Relaxed structures from a DFT study of an O vacancy near the interface of monoclinic ZrO2(001) on amorphous SiO2

They can include metastable forms and reference structures, such as a clean host or a free molecule. Learned potentials proposed many of the starting structures, and made any amorphous part.

A reaction's end (HO177Si39Zr50, charge +1), relaxed in HSE06:
267
Lattice="11.5549 0 0 0.1303 11.6515 0 0 0 26.6745" pbc="T T T"
O 10.606 1.854 0.145
O 0.55 4.13 0.088
O 2.896 8.718 0.119
O 8.021 8.913 0.119
O 3.489 11.43 0.106
O 1.188 6.82 0.234
O 6.226 4.189 0.356
O 2.808 2.309 0.542
O 0.6 9.393 0.52
O 7.516 0.284 0.65
O 9.733 5.357 0.561
Zr 5.762 11.493 0.655
O 5.469 7.093 0.817
Zr 3.547 6.834 1
Zr 10.09 9.087 0.992
Zr 0.809 2.262 1.265
Zr 7.831 4.525 1.276
Zr 9.197 0.803 1.428
Zr 4.774 3.222 1.419
Zr 0.139 5.647 1.609
Zr 2.434 10.193 1.572
Zr 6.868 8.064 1.683
O 1.216 0.333 1.823
O 3.671 4.937 1.81
O 8.383 2.717 1.854
O 5.909 9.823 1.907
O 10.738 7.428 2.052
O 5.504 1.487 2.4
O 10.197 10.801 2.432
O 7.797 6.229 2.489
O 0.909 3.829 2.581
O 3.305 8.458 2.606
O 8.696 8.741 2.745
O 10.923 1.767 2.784
O 1.731 6.331 2.84
O 3.888 11.056 2.826
O 6.363 4.054 2.873
O 8.192 0.572 3.315
O 3.543 2.874 3.263
O 10.411 5.174 3.264
O 1.248 9.826 3.291
O 5.931 7.656 3.524
Zr 0.218 0.01 3.69
Zr 7.199 2.319 3.726
Zr 2.649 4.66 3.734
Zr 9.575 7.04 3.738
Zr 4.879 9.437 3.775
Zr 3.999 1.073 4.048
Zr 1.785 8.018 4.15
Zr 8.737 10.402 4.11
Zr 10.942 3.397 4.183
Zr 6.366 5.753 4.191
O 1.952 0.78 4.471
O 4.364 5.427 4.527
O 6.716 10.116 4.498
O 8.93 3.064 4.554
O 11.325 7.614 4.613
O 5.886 1.335 5.071
O 1.297 3.673 5.146
O 10.611 10.655 5.075
O 8.262 5.988 5.151
O 3.656 8.325 5.195
O 11.249 1.479 5.385
O 6.662 3.799 5.436
O 9.041 8.446 5.414
O 4.428 10.801 5.393
O 2.094 6.12 5.455
O 3.612 2.082 5.943
O 1.369 9.075 5.947
O 10.571 4.437 5.999
O 8.341 11.415 5.954
O 5.997 6.659 6.09
Zr 1.603 1.751 6.326
Zr 6.338 11.054 6.326
Zr 8.542 4.09 6.382
Zr 3.961 6.407 6.412
Zr 10.943 8.688 6.378
Zr 9.97 0.427 6.729
Zr 5.348 2.769 6.744
Zr 0.767 5.112 6.811
Zr 7.757 7.407 6.811
Zr 3.129 9.736 6.772
O 6.781 9.201 7.147
O 2.189 11.553 7.124
O 9.051 2.266 7.19
O 4.398 4.569 7.2
O 11.414 6.919 7.289
O 6.233 1.071 7.699
O 10.95 10.38 7.673
O 1.644 3.405 7.766
O 8.623 5.718 7.811
O 4.018 8.037 7.807
O 0.113 1.294 7.997
O 7.082 3.653 8.036
O 4.833 10.602 7.98
O 2.476 5.975 8.086
O 9.437 8.256 8.084
O 2.001 9.367 8.547
O 8.869 0.088 8.552
O 4.281 2.434 8.601
O 11.228 4.756 8.674
O 6.696 7.09 8.729
Zr 7.965 1.894 8.938
Zr 1.083 11.197 8.918
Zr 3.335 4.238 9.007
Zr 5.717 8.879 8.968
Zr 10.309 6.575 9.117
Zr 4.723 0.592 9.322
Zr 0.132 2.925 9.404
Zr 9.437 9.929 9.37
Zr 7.152 5.251 9.457
Zr 2.495 7.619 9.467
O 2.717 0.174 9.802
O 7.448 9.609 9.775
O 9.702 2.445 9.936
O 5.136 4.932 9.905
O 0.536 7.192 9.97
O 11.309 10.221 10.228
O 6.602 0.85 10.295
O 2.02 3.139 10.366
O 9.005 5.41 10.438
O 4.401 7.824 10.448
O 0.456 0.995 10.591
O 7.382 3.311 10.573
O 5.179 10.28 10.559
O 2.847 5.601 10.665
O 9.77 7.952 10.805
O 4.32 1.565 11.15
O 2.117 9.008 11.186
O 9.026 11.037 11.179
O 11.332 3.9 11.298
Zr 2.3 1.25 11.538
Zr 9.272 3.675 11.627
O 6.741 6.184 11.591
Zr 7.109 10.534 11.647
Zr 4.751 5.936 11.665
Zr 6.172 2.206 11.833
Zr 0.094 8.311 11.77
Zr 3.881 9.48 11.909
Zr 10.815 11.614 11.87
Zr 1.555 4.621 12.075
H 3.102 11.233 12.313
O 7.552 8.838 12.438
O 5.033 3.865 12.525
Zr 8.462 7.105 12.47
O 1.491 6.939 12.579
O 11.088 9.918 12.737
O 7.237 0.664 12.934
O 9.723 1.585 12.916
O 2.567 2.905 12.9
O 4.022 7.775 13.039
O 0.864 0.529 13.117
O 7.704 3.052 13.063
O 9.427 4.985 13.142
O 5.396 10.653 13.078
O 10.573 7.121 13.246
O 3.309 5.441 13.299
Si 4.026 3.127 13.591
Si 2.732 6.929 13.612
O 4.809 1.626 13.655
Si 8.304 1.68 13.701
O 0.472 4.846 13.677
Si 10.664 5.629 13.993
Si 5.055 0.081 14.27
O 1.665 9.851 14.251
O 8.178 7.029 14.447
Si 0.878 11.305 14.476
O 10.915 11.075 15.038
O 3.896 11.213 15.041
O 3.938 3.579 15.09
O 2.316 7.439 15.09
O 8.197 1.669 15.319
O 6.144 0.221 15.432
O 10.507 5.41 15.588
Si 1.675 8.852 15.559
O 9.11 9.179 15.644
O 1.495 0.333 15.757
Si 8.359 7.742 15.875
O 0.138 8.761 16.019
Si 10.495 9.872 16.065
Si 6.892 1.369 16.287
Si 2.933 11.202 16.325
O 5.99 2.716 16.484
Si 4.61 3.587 16.55
O 6.91 7.94 16.53
O 2.562 9.649 16.662
O 4.783 5.149 16.892
O 9.179 6.946 17.046
Si 10.389 5.881 17.132
O 3.507 2.941 17.523
O 10.387 10.477 17.539
O 3.436 0.301 17.583
O 0.215 6.583 17.595
O 7.213 0.75 17.737
O 4.67 7.724 17.698
Si 6.162 8.363 17.882
Si 4.249 6.185 18.026
O 6.357 9.956 17.986
O 2.668 6.078 18.249
O 10.142 4.721 18.274
Si 3.094 1.664 18.404
O 1.526 1.656 18.744
Si 1.22 6.44 18.85
Si 7.09 11.162 18.781
Si 10.165 10.72 19.113
O 6.711 7.741 19.285
O 5.027 5.715 19.355
O 8.559 10.791 19.378
O 10.804 0.426 19.513
O 4.029 1.708 19.697
O 1.299 7.814 19.675
Si 10.819 4.421 19.752
O 0.64 5.277 19.811
Si 0.403 1.48 19.905
O 11.191 2.884 20.033
O 10.851 9.521 19.963
O 6.042 11.502 19.958
Si 6.198 6.478 20.153
O 7.436 5.49 20.398
Si 0.728 9.026 20.55
O 1.841 10.215 20.505
Si 4.858 0.797 20.733
O 9.847 4.843 20.978
O 1.198 0.995 21.253
O 5.825 1.767 21.571
Si 8.385 5.018 21.614
O 5.527 6.872 21.583
Si 2.229 11.33 21.63
O 3.832 11.65 21.581
O 5.275 4.257 22.091
O 0.547 8.597 22.107
O 7.784 3.604 22.203
Si 6.275 3.034 22.44
Si 5.097 5.759 22.676
O 8.37 6.191 22.758
O 1.761 10.695 23.071
O 3.605 5.878 23.225
Si 0.78 9.433 23.473
O 6.08 2.498 23.967
O 6.076 5.91 23.955
O 10.915 9.931 24.043
Si 7.49 6.65 24.056
O 7.246 8.225 24.31
O 10.232 0.715 24.436
O 11.35 3.009 24.515
O 1.736 4.71 24.451
O 8.403 10.483 24.562
O 3.556 1.459 24.674
Si 3.249 5.2 24.658
O 1.36 8.496 24.661
O 10.821 5.535 24.852
Si 9.923 10.866 24.882
Si 4.836 2.454 24.975
O 4.178 3.919 25.033
Si 0.354 4.391 25.151
Si 11.204 1.632 25.299
Si 7.394 9.477 25.343
O 8.247 6.075 25.375
O 1.15 1.09 25.759
O 3.466 6.23 25.831
O 6.061 10.275 25.767
Si 9.784 6.254 25.856
Si 2.786 1.11 26.061
O 10.229 7.766 26.1
Si 1.398 8.3 26.262
O 5.263 1.854 26.44
O 10.056 10.852 26.505

A reaction's end (HO177Si39Zr50, charge +1), relaxed in HSE06:
267
Lattice="11.5549 0 0 0.1303 11.6515 0 0 0 26.6745" pbc="T T T"
O 10.606 1.856 0.131
O 0.549 4.131 0.077
O 2.897 8.721 0.113
O 8.024 8.921 0.114
O 3.49 11.431 0.102
O 1.187 6.822 0.226
O 6.225 4.193 0.344
O 2.808 2.309 0.539
O 0.602 9.396 0.517
O 7.518 0.289 0.638
O 9.74 5.361 0.557
Zr 5.763 11.499 0.651
O 5.469 7.096 0.815
Zr 3.546 6.838 0.998
Zr 10.091 9.092 0.985
Zr 0.808 2.265 1.253
Zr 7.831 4.531 1.261
Zr 9.199 0.808 1.415
Zr 4.778 3.227 1.413
Zr 0.142 5.651 1.6
Zr 2.437 10.197 1.568
Zr 6.87 8.07 1.675
O 1.212 0.332 1.809
O 8.384 2.723 1.839
O 3.667 4.937 1.797
O 5.912 9.829 1.901
O 10.74 7.434 2.043
O 5.508 1.49 2.392
O 10.199 10.805 2.421
O 7.8 6.234 2.477
O 0.915 3.833 2.569
O 3.309 8.464 2.6
O 8.699 8.746 2.738
O 10.923 1.774 2.769
O 1.736 6.34 2.829
O 3.892 11.062 2.822
O 6.367 4.06 2.86
O 8.195 0.578 3.303
O 3.561 2.886 3.268
O 10.418 5.181 3.256
O 1.258 9.834 3.297
O 5.94 7.666 3.517
Zr 0.221 0.018 3.679
Zr 7.202 2.324 3.715
Zr 2.654 4.668 3.723
Zr 9.579 7.046 3.731
Zr 4.884 9.443 3.77
Zr 4.004 1.078 4.044
Zr 1.79 8.021 4.147
Zr 8.741 10.409 4.099
Zr 10.944 3.402 4.168
Zr 6.375 5.76 4.177
O 1.955 0.807 4.444
O 8.933 3.071 4.54
O 4.37 5.446 4.504
O 6.72 10.123 4.493
O 11.328 7.624 4.605
O 5.893 1.344 5.063
O 1.3 3.676 5.131
O 8.269 5.996 5.137
O 10.615 10.662 5.06
O 3.661 8.335 5.186
O 11.25 1.487 5.369
O 6.666 3.81 5.423
O 2.099 6.121 5.441
O 9.044 8.454 5.411
O 4.432 10.806 5.394
O 8.345 11.425 5.941
O 3.62 2.068 5.954
O 10.574 4.443 5.983
O 1.378 9.05 5.968
O 6.006 6.667 6.079
Zr 1.607 1.761 6.309
Zr 6.343 11.06 6.323
Zr 8.546 4.101 6.368
Zr 3.971 6.412 6.392
Zr 10.946 8.688 6.375
Zr 9.97 0.439 6.708
Zr 5.356 2.783 6.738
Zr 0.769 5.108 6.796
Zr 7.758 7.42 6.806
Zr 3.138 9.743 6.771
O 2.154 11.539 7.068
O 9.052 2.275 7.175
O 4.391 4.574 7.169
O 6.787 9.213 7.152
O 11.417 6.916 7.281
O 6.24 1.076 7.689
O 1.657 3.409 7.742
O 10.952 10.392 7.651
O 8.622 5.732 7.793
O 4.025 8.036 7.79
O 0.111 1.314 7.988
O 7.089 3.666 8.022
O 4.838 10.605 7.986
O 2.475 5.987 8.072
O 9.452 8.263 8.09
O 8.869 0.094 8.533
O 4.339 2.475 8.624
O 2.044 9.396 8.597
O 11.233 4.751 8.656
O 6.699 7.107 8.723
Zr 7.976 1.908 8.932
Zr 1.081 11.234 8.885
Zr 3.341 4.246 9.009
Zr 5.717 8.887 8.979
Zr 10.312 6.564 9.107
Zr 4.739 0.609 9.312
Zr 9.453 9.955 9.347
Zr 0.169 2.933 9.411
Zr 7.148 5.258 9.441
Zr 2.5 7.59 9.424
O 2.723 0.274 9.685
O 7.469 9.604 9.781
O 9.715 2.425 9.938
O 5.133 4.98 9.886
O 0.527 7.213 9.968
O 11.32 10.24 10.199
O 6.638 0.866 10.291
O 2.025 3.215 10.331
O 9.003 5.383 10.403
O 4.354 7.862 10.432
O 0.503 0.978 10.619
O 7.378 3.328 10.559
O 5.224 10.315 10.573
O 2.846 5.636 10.655
O 9.743 7.891 10.843
O 4.35 1.506 11.176
O 9.058 11.039 11.169
O 11.326 3.911 11.28
O 2.052 9.005 11.276
H 1.928 9.986 11.253
Zr 2.368 1.092 11.594
Zr 9.276 3.676 11.599
Zr 4.728 5.988 11.65
O 6.733 6.215 11.591
Zr 7.157 10.55 11.638
Zr 6.186 2.216 11.829
Zr 11.56 8.215 11.821
Zr 10.85 11.614 11.875
Zr 4.008 9.607 12.008
Zr 1.569 4.58 12.055
O 5.037 3.885 12.485
Zr 8.413 7.096 12.509
O 7.569 8.866 12.481
O 1.466 6.901 12.566
O 11.125 9.894 12.71
O 7.253 0.658 12.938
O 9.744 1.562 12.929
O 2.586 2.875 12.886
O 7.726 3.043 13.049
O 3.974 7.781 13.031
O 9.419 4.982 13.125
O 5.394 10.703 13.12
O 0.877 0.502 13.165
O 3.303 5.431 13.282
O 10.553 7.105 13.324
Si 4.031 3.171 13.571
Si 2.708 6.917 13.603
O 4.849 1.679 13.665
Si 8.322 1.673 13.7
O 0.464 4.806 13.663
Si 10.66 5.579 14.003
Si 5.049 0.151 14.302
O 1.667 9.829 14.28
O 8.123 6.989 14.474
Si 0.864 11.268 14.51
O 10.887 11.025 15.028
O 3.853 11.321 15.035
O 3.967 3.62 15.077
O 2.289 7.405 15.09
O 8.201 1.675 15.319
O 6.135 0.238 15.465
O 10.491 5.338 15.594
Si 1.697 8.831 15.583
O 9.135 9.11 15.652
O 1.437 0.271 15.83
Si 8.35 7.697 15.898
O 0.174 8.771 16.094
Si 10.495 9.841 16.086
Si 6.904 1.39 16.3
Si 2.926 11.197 16.347
O 6.004 2.736 16.493
Si 4.618 3.6 16.545
O 6.913 7.936 16.563
O 2.641 9.619 16.648
O 4.787 5.156 16.916
Si 10.381 5.824 17.136
O 9.165 6.881 17.055
O 3.508 2.929 17.494
O 10.341 10.474 17.543
O 3.423 0.29 17.61
O 0.21 6.532 17.582
O 7.227 0.767 17.748
O 4.669 7.733 17.722
Si 6.16 8.375 17.905
Si 4.25 6.193 18.046
O 6.364 9.969 17.991
O 10.14 4.678 18.29
O 2.667 6.08 18.26
Si 3.09 1.673 18.404
O 1.523 1.682 18.749
Si 1.21 6.425 18.845
Si 7.092 11.177 18.789
Si 10.153 10.727 19.12
O 6.708 7.762 19.312
O 5.026 5.729 19.378
O 8.552 10.808 19.404
O 10.809 0.429 19.498
O 4.025 1.731 19.699
O 1.268 7.809 19.654
Si 10.819 4.408 19.772
O 0.639 5.267 19.817
Si 0.404 1.479 19.909
O 10.841 9.529 19.969
O 6.032 11.518 19.955
O 11.188 2.876 20.072
Si 6.199 6.492 20.172
O 7.439 5.503 20.407
Si 0.719 9.021 20.543
O 1.841 10.202 20.498
Si 4.851 0.81 20.731
O 9.848 4.849 20.991
O 1.197 0.98 21.251
O 5.816 1.775 21.576
Si 8.385 5.023 21.623
O 5.534 6.885 21.604
Si 2.229 11.317 21.623
O 3.829 11.65 21.571
O 5.276 4.267 22.094
O 0.546 8.586 22.101
O 7.783 3.607 22.203
Si 6.273 3.041 22.442
Si 5.097 5.765 22.687
O 8.368 6.191 22.772
O 1.765 10.683 23.064
O 3.602 5.885 23.225
Si 0.779 9.425 23.465
O 6.081 2.506 23.969
O 6.072 5.909 23.969
O 10.914 9.928 24.031
Si 7.485 6.651 24.066
O 7.242 8.227 24.312
O 10.237 0.714 24.422
O 1.73 4.72 24.443
O 11.351 3.011 24.503
O 8.404 10.486 24.552
O 3.558 1.459 24.67
Si 3.243 5.205 24.656
O 1.358 8.493 24.656
O 10.812 5.535 24.843
Si 9.925 10.866 24.871
Si 4.834 2.459 24.973
O 4.169 3.92 25.029
Si 0.349 4.393 25.141
Si 11.206 1.633 25.286
Si 7.393 9.484 25.338
O 8.241 6.079 25.387
O 1.152 1.093 25.749
O 3.464 6.234 25.829
O 6.061 10.281 25.761
Si 9.784 6.258 25.854
Si 2.787 1.111 26.056
O 10.23 7.77 26.092
Si 1.399 8.302 26.257
O 5.262 1.859 26.437
O 10.059 10.854 26.493
